Relaxed structures from a DFT study of Ti(HI)(NH)I3 adsorbed on N/Ti-terminated TiN(100)

They can include metastable forms and reference structures, such as a clean host or a free molecule. Learned potentials proposed many of the starting structures, and made any amorphous part.

A slab (H2I4N49Ti49), relaxed in rev-vdW-DF2 with the first 48 atoms held:
104
Lattice="10.7848 0 0 -4.148 9.9552 0 0 0 25" pbc="T T F"
N 0.01 0 6
Ti 2.084 0.415 6
N 4.158 0.83 6
Ti 6.232 1.244 6
N 8.306 1.659 6
Ti -0.405 2.074 6
N 1.669 2.489 6
Ti 3.743 2.904 6
N 5.817 3.318 6
Ti 7.891 3.733 6
N -0.82 4.148 6
Ti 1.254 4.563 6
N 3.328 4.978 6
Ti 5.402 5.392 6
N 7.476 5.807 6
Ti -1.234 6.222 6
N 0.84 6.637 6
Ti 2.914 7.052 6
N 4.988 7.466 6
Ti 7.062 7.881 6
N -1.649 8.296 6
Ti 0.425 8.711 6
N 2.499 9.126 6
Ti 4.573 9.54 6
Ti 0.01 0 8.115
N 2.084 0.415 8.115
Ti 4.158 0.83 8.115
N 6.232 1.244 8.115
Ti 8.306 1.659 8.115
N -0.405 2.074 8.115
Ti 1.669 2.489 8.115
N 3.743 2.904 8.115
Ti 5.817 3.318 8.115
N 7.891 3.733 8.115
Ti -0.82 4.148 8.115
N 1.254 4.563 8.115
Ti 3.328 4.978 8.115
N 5.402 5.392 8.115
Ti 7.476 5.807 8.115
N -1.234 6.222 8.115
Ti 0.84 6.637 8.115
N 2.914 7.052 8.115
Ti 4.988 7.466 8.115
N 7.062 7.881 8.115
Ti -1.649 8.296 8.115
N 0.425 8.711 8.115
Ti 2.499 9.126 8.115
N 4.573 9.54 8.115
N 0.013 0 10.238
Ti 2.124 0.394 10.217
Ti 6.21 1.214 10.219
N 8.302 1.659 10.24
Ti -0.395 2.074 10.21
N 1.672 2.484 10.241
Ti 3.748 2.863 10.23
N 5.818 3.315 10.244
Ti 7.891 3.738 10.217
N -0.82 4.152 10.237
Ti 1.253 4.577 10.218
N 3.329 4.974 10.242
Ti 5.397 5.401 10.215
N 7.477 5.807 10.241
Ti -1.224 6.244 10.226
Ti 2.887 7.076 10.222
N 4.985 7.466 10.237
Ti 7.08 7.882 10.215
Ti 4.548 9.531 10.211
N 4.161 0.823 10.264
N 0.836 6.651 10.272
N -1.638 8.297 10.264
N 2.486 9.124 10.262
Ti 0.421 8.732 10.415
Ti 0.001 0.006 12.221
Ti 8.317 1.672 12.226
Ti 1.658 2.489 12.226
Ti 5.828 3.326 12.233
Ti -0.833 4.138 12.223
Ti 3.339 4.973 12.232
Ti 7.472 5.798 12.239
Ti 4.99 7.459 12.227
N 2.052 0.423 12.319
N 6.261 1.269 12.325
N 1.251 4.545 12.34
N -1.237 6.194 12.35
Ti 0.854 6.588 12.316
N 2.925 7.035 12.332
N 7.024 7.876 12.298
N 4.607 9.551 12.297
N -0.404 2.072 12.377
N 3.737 2.934 12.362
N 7.891 3.731 12.379
N 5.402 5.392 12.377
Ti -1.701 8.276 12.365
Ti 2.553 9.136 12.358
Ti 4.15 0.869 12.459
N 0.424 8.712 12.614
N 4.145 0.887 14.466
Ti 0.33 9.096 14.771
H 4 1.648 15.135
I -2.212 8.026 15.148
I 3.124 9.098 15.158
H 0.5 4.635 15.406
I 1.508 5.942 15.459
I 0.289 9.356 17.518

A slab (H2I4N49Ti49), relaxed in rev-vdW-DF2 with the first 48 atoms held:
104
Lattice="10.7848 0 0 -4.148 9.9552 0 0 0 25" pbc="T T F"
N 0.01 0 6
Ti 2.084 0.415 6
N 4.158 0.83 6
Ti 6.232 1.244 6
N 8.306 1.659 6
Ti -0.405 2.074 6
N 1.669 2.489 6
Ti 3.743 2.904 6
N 5.817 3.318 6
Ti 7.891 3.733 6
N -0.82 4.148 6
Ti 1.254 4.563 6
N 3.328 4.978 6
Ti 5.402 5.392 6
N 7.476 5.807 6
Ti -1.234 6.222 6
N 0.84 6.637 6
Ti 2.914 7.052 6
N 4.988 7.466 6
Ti 7.062 7.881 6
N -1.649 8.296 6
Ti 0.425 8.711 6
N 2.499 9.126 6
Ti 4.573 9.54 6
Ti 0.01 0 8.115
N 2.084 0.415 8.115
Ti 4.158 0.83 8.115
N 6.232 1.244 8.115
Ti 8.306 1.659 8.115
N -0.405 2.074 8.115
Ti 1.669 2.489 8.115
N 3.743 2.904 8.115
Ti 5.817 3.318 8.115
N 7.891 3.733 8.115
Ti -0.82 4.148 8.115
N 1.254 4.563 8.115
Ti 3.328 4.978 8.115
N 5.402 5.392 8.115
Ti 7.476 5.807 8.115
N -1.234 6.222 8.115
Ti 0.84 6.637 8.115
N 2.914 7.052 8.115
Ti 4.988 7.466 8.115
N 7.062 7.881 8.115
Ti -1.649 8.296 8.115
N 0.425 8.711 8.115
Ti 2.499 9.126 8.115
N 4.573 9.54 8.115
Ti 2.064 0.411 10.214
N 4.162 0.831 10.236
Ti 6.27 1.223 10.225
Ti -0.425 2.048 10.227
N 1.668 2.49 10.241
Ti 3.753 2.9 10.21
N 5.818 3.32 10.245
Ti 7.894 3.706 10.22
N -0.82 4.144 10.243
Ti 1.252 4.563 10.219
N 3.328 4.98 10.244
Ti 5.397 5.43 10.229
N 7.474 5.808 10.241
Ti -1.243 6.223 10.213
N 0.842 6.636 10.242
Ti 2.937 7.077 10.218
Ti 7.02 7.902 10.216
N -1.653 8.295 10.237
Ti 0.445 8.716 10.213
N 8.31 1.643 10.272
N 4.985 7.474 10.264
N 2.512 9.127 10.262
N 6.635 9.954 10.262
Ti 4.576 9.53 10.432
Ti 4.149 0.843 12.222
Ti 1.677 2.507 12.232
Ti 5.807 3.32 12.235
Ti -0.81 4.154 12.238
Ti 3.317 4.969 12.232
Ti 7.49 5.803 12.226
Ti 0.827 6.619 12.234
Ti -1.637 8.287 12.224
N 2.124 0.427 12.303
N 6.213 1.253 12.341
N -0.386 2.093 12.345
N 7.887 3.765 12.32
N 2.887 7.025 12.313
N 7.09 7.868 12.308
N 0.386 8.704 12.305
Ti 2.415 9.109 12.35
Ti 0.095 0.023 12.355
Ti 8.295 1.723 12.382
N 3.744 2.905 12.373
N 1.256 4.564 12.38
N 5.407 5.365 12.372
N -1.237 6.221 12.377
Ti 4.997 7.416 12.48
N 4.575 9.535 12.549
N 4.971 7.526 14.476
Ti 4.62 9.325 14.555
I 8.205 2.145 15.233
H 5.125 6.772 15.153
I 1.894 8.877 15.195
I -3.506 9.947 15.189
I 4.44 8.778 17.804
H 5.938 8.943 18.447
